Relaxed structures from a DFT study of these cases:
- Cu (Fm-3m)
- pseudomorphic Cu on W(110)

They can include metastable forms and reference structures, such as a clean host or a free molecule. Learned potentials proposed many of the starting structures, and made any amorphous part.

Whole layers (CuW8), relaxed in r2SCAN+rVV10 with the first 2 atoms held:
9
Lattice="2.738 0 0 1.8254 2.5814 0 0 0 37.6" pbc="T T F"
W 0 0 2
W 0.913 1.291 4.236
W 0.001 0.001 6.476
W 0.916 1.292 8.709
W 0.004 0.001 10.952
W 0.918 1.293 13.185
W 0.007 0.003 15.418
W 0.919 1.293 17.629
Cu 0.009 0.002 19.615

Whole layers (CuW8), relaxed in PBEsol with the first 2 atoms held:
9
Lattice="2.7319 0 0 1.8212 2.5756 0 0 0 37.5154" pbc="T T F"
W 0 0 1.996
W 0.911 1.288 4.226
W 0 0 6.459
W 0.911 1.288 8.687
W 1.822 2.575 10.925
W 0.911 1.287 13.154
W 1.822 2.575 15.382
W 0.911 1.287 17.589
Cu 1.838 2.564 19.576

Whole layers (CuW8), relaxed in rev-vdW-DF2 with the first 2 atoms held:
9
Lattice="2.747 0 0 1.8314 2.5899 0 0 0 37.7237" pbc="T T F"
W 0 0 2.007
W 0.916 1.295 4.249
W 0 0 6.495
W 0.916 1.295 8.736
W 2.747 0.001 10.986
W 3.663 1.296 13.227
W 2.746 0.001 15.469
W 3.66 1.298 17.685
Cu 1.915 2.532 19.707

Whole layers (CuW8), relaxed in RPBE with the first 2 atoms held:
9
Lattice="2.7691 0 0 1.8461 2.6108 0 0 0 38.0271" pbc="T T F"
W 0 0 2.023
W 0.923 1.305 4.284
W 0 0 6.549
W 0.924 1.306 8.807
W 0.001 0 11.075
W 0.924 1.306 13.334
W 0.002 0 15.593
W 0.926 1.305 17.826
Cu 1.852 2.608 19.879

Whole layers (Cu2W8), relaxed in r2SCAN+rVV10 with the first 2 atoms held:
10
Lattice="2.738 0 0 1.8254 2.5814 0 0 0 37.6" pbc="T T F"
W 0 0 2
W 0.913 1.291 4.236
W 2.737 0.001 6.476
W 3.649 1.293 8.71
W 2.736 0.003 10.952
W 3.648 1.295 13.187
W 2.736 0.004 15.423
W 3.651 1.293 17.637
Cu 2.685 0.039 19.68
Cu 3.259 1.57 21.433

Whole layers (Cu2W8), relaxed in PBEsol with the first 2 atoms held:
10
Lattice="2.7319 0 0 1.8212 2.5756 0 0 0 37.5154" pbc="T T F"
W 0 0 1.995
W 0.911 1.288 4.226
W 0.001 0 6.459
W 0.912 1.288 8.687
W 0.002 0.001 10.924
W 0.914 1.288 13.154
W 2.733 0.002 15.384
W 3.634 1.296 17.593
Cu 1.998 2.454 19.639
Cu 1.443 0.914 21.401

Whole layers (Cu2W8), relaxed in rev-vdW-DF2 with the first 2 atoms held:
10
Lattice="2.747 0 0 1.8314 2.5899 0 0 0 37.7237" pbc="T T F"
W 0 0 2.007
W 0.916 1.295 4.249
W 2.747 0.001 6.495
W 3.661 1.296 8.736
W 2.746 0.002 10.985
W 3.662 1.296 13.228
W 2.743 0.004 15.471
W 3.648 1.307 17.692
Cu 2.026 2.453 19.762
Cu 1.474 0.901 21.564

Whole layers (Cu2W8), relaxed in RPBE with the first 2 atoms held:
10
Lattice="2.7691 0 0 1.8461 2.6108 0 0 0 38.0271" pbc="T T F"
W 0 0 2.023
W 0.923 1.305 4.284
W 2.769 0.001 6.548
W 3.691 1.307 8.806
W 2.768 0.002 11.074
W 3.691 1.308 13.334
W 2.765 0.004 15.595
W 3.681 1.315 17.832
Cu 1.983 2.515 19.936
Cu 1.415 0.959 21.793

Whole layers (Cu2W8), relaxed in r2SCAN+rVV10 with the first 2 atoms held:
10
Lattice="2.738 0 0 1.8254 2.5814 0 0 0 37.6" pbc="T T F"
W 0 0 2
W 0.913 1.291 4.236
W 2.736 0.002 6.475
W 3.646 1.294 8.709
W 2.732 0.005 10.95
W 3.643 1.297 13.185
W 2.729 0.007 15.421
W 3.638 1.3 17.636
Cu 1.886 2.539 19.678
Cu 1.313 1.008 21.432

Whole layers (Cu3W8), relaxed in r2SCAN+rVV10 with the first 2 atoms held:
11
Lattice="2.738 0 0 1.8254 2.5814 0 0 0 37.6" pbc="T T F"
W 0 0 2
W 0.913 1.291 4.236
W 4.563 2.581 6.476
W 3.649 1.29 8.71
W 4.561 2.581 10.951
W 3.649 1.29 13.185
W 4.562 2.58 15.425
W 0.913 1.288 17.637
Cu 1.844 2.566 19.671
Cu 1.228 1.066 21.494
Cu 1.841 2.569 23.254

Whole layers (Cu3W8), relaxed in r2SCAN+rVV10 with the first 2 atoms held:
11
Lattice="2.738 0 0 1.8254 2.5814 0 0 0 37.6" pbc="T T F"
W 0 0 2
W 0.913 1.291 4.236
W 2.737 0.001 6.476
W 3.648 1.293 8.709
W 2.734 0.003 10.95
W 3.645 1.294 13.183
W 2.732 0.004 15.423
W 3.645 1.294 17.634
Cu 1.845 2.568 19.669
Cu 1.264 1.042 21.49
Cu 2.505 2.101 23.248

Whole layers (Cu3W8), relaxed in PBEsol with the first 2 atoms held:
11
Lattice="2.7319 0 0 1.8212 2.5756 0 0 0 37.5154" pbc="T T F"
W 0 0 1.995
W 0.911 1.288 4.226
W 1.821 2.575 6.459
W 0.91 1.287 8.686
W 1.821 2.575 10.923
W 0.911 1.286 13.153
W 1.822 2.574 15.387
W 3.641 1.288 17.594
Cu 1.928 2.499 19.631
Cu 1.371 0.962 21.462
Cu 2.623 2.008 23.225

Whole layers (Cu3W8), relaxed in rev-vdW-DF2 with the first 2 atoms held:
11
Lattice="2.747 0 0 1.8314 2.5899 0 0 0 37.7237" pbc="T T F"
W 0 0 2.007
W 0.916 1.295 4.249
W 2.746 0.001 6.495
W 3.66 1.297 8.735
W 2.744 0.003 10.984
W 3.659 1.299 13.226
W 2.742 0.005 15.473
W 3.654 1.302 17.691
Cu 1.961 2.5 19.756
Cu 1.415 0.943 21.619
Cu 2.687 1.986 23.425

Whole layers (Cu3W8), relaxed in RPBE with the first 2 atoms held:
11
Lattice="2.7691 0 0 1.8461 2.6108 0 0 0 38.0271" pbc="T T F"
W 0 0 2.023
W 0.923 1.305 4.284
W 1.846 2.61 6.548
W 0.923 1.305 8.806
W 1.846 2.61 11.073
W 0.924 1.304 13.332
W 1.847 2.609 15.597
W 0.923 1.304 17.832
Cu 1.914 2.563 19.932
Cu 1.342 1.01 21.859
Cu 2.603 2.077 23.719

Whole layers (CuW8), relaxed in r2SCAN+rVV10 with the first 2 atoms held:
9
Lattice="2.738 0 0 1.8254 2.5814 0 0 0 37.6" pbc="T T F"
W 0 0 2
W 0.913 1.291 4.236
W 1.826 2.581 6.475
W 0.914 1.289 8.709
W 1.827 2.58 10.948
W 0.915 1.288 13.186
W 1.83 2.577 15.39
Cu 3.594 1.329 17.442
W 2.216 2.305 19.507

Whole layers (CuW8), relaxed in PBEsol with the first 2 atoms held:
9
Lattice="2.7319 0 0 1.8212 2.5756 0 0 0 37.5154" pbc="T T F"
W 0 0 1.996
W 0.911 1.288 4.226
W 1.822 2.574 6.457
W 0.911 1.286 8.687
W 1.822 2.573 10.921
W 0.913 1.283 13.153
W 1.827 2.568 15.352
Cu 3.568 1.337 17.407
W 2.206 2.302 19.468

Whole layers (CuW8), relaxed in rev-vdW-DF2 with the first 2 atoms held:
9
Lattice="2.747 0 0 1.8314 2.5899 0 0 0 37.7237" pbc="T T F"
W 0 0 2.007
W 0.916 1.295 4.249
W 2.746 0 6.494
W 3.661 1.295 8.735
W 2.745 0.001 10.983
W 3.66 1.296 13.227
W 1.832 2.588 15.438
Cu 3.585 1.348 17.516
W 2.222 2.313 19.603

Whole layers (CuW8), relaxed in RPBE with the first 2 atoms held:
9
Lattice="2.7691 0 0 1.8461 2.6108 0 0 0 38.0271" pbc="T T F"
W 0 0 2.023
W 0.923 1.305 4.284
W 1.846 2.609 6.547
W 0.923 1.302 8.807
W 1.846 2.605 11.071
W 0.924 1.298 13.334
W 1.85 2.6 15.561
Cu 3.625 1.344 17.681
W 2.249 2.316 19.804
